Relaxed crystal structures

Hf2SbO6 (P-1), relaxed in r2SCAN:
{"group": "P-1", "cell": {"a": 4.917, "b": 5.824, "c": 8.162, "alpha": 103.04, "beta": 90.77, "gamma": 91.05}, "sites": [["Hf", "2i", 0.0018, 0.2281, 0.6623], ["Hf", "2i", 0.4936, 0.7308, 0.6615], ["Sb", "1a", 0, 0, 0], ["Sb", "1e", 0.5, 0.5, 0], ["O", "2i", 0.1821, 0.7692, 0.1072], ["O", "2i", 0.2257, 0.9747, 0.7886], ["O", "2i", 0.2311, 0.0876, 0.4547], ["O", "2i", 0.2628, 0.2417, 0.1242], ["O", "2i", 0.2756, 0.4825, 0.7577], ["O", "2i", 0.2768, 0.5907, 0.4384]]}

GeTa2O6 (Pmn21), relaxed in r2SCAN:
{"group": "Pmn2_1", "cell": {"a": 9.586, "b": 4.9, "c": 4.832}, "sites": [["Ge", "2a", 0, 0.2027, 0], ["Ta", "4b", 0.1701, 0.7452, 0.4859], ["O", "2a", 0, 0.5986, 0.649], ["O", "2a", 0, 0.9319, 0.2817], ["O", "4b", 0.1903, 0.0356, 0.7761], ["O", "4b", 0.1935, 0.4573, 0.2001]]}
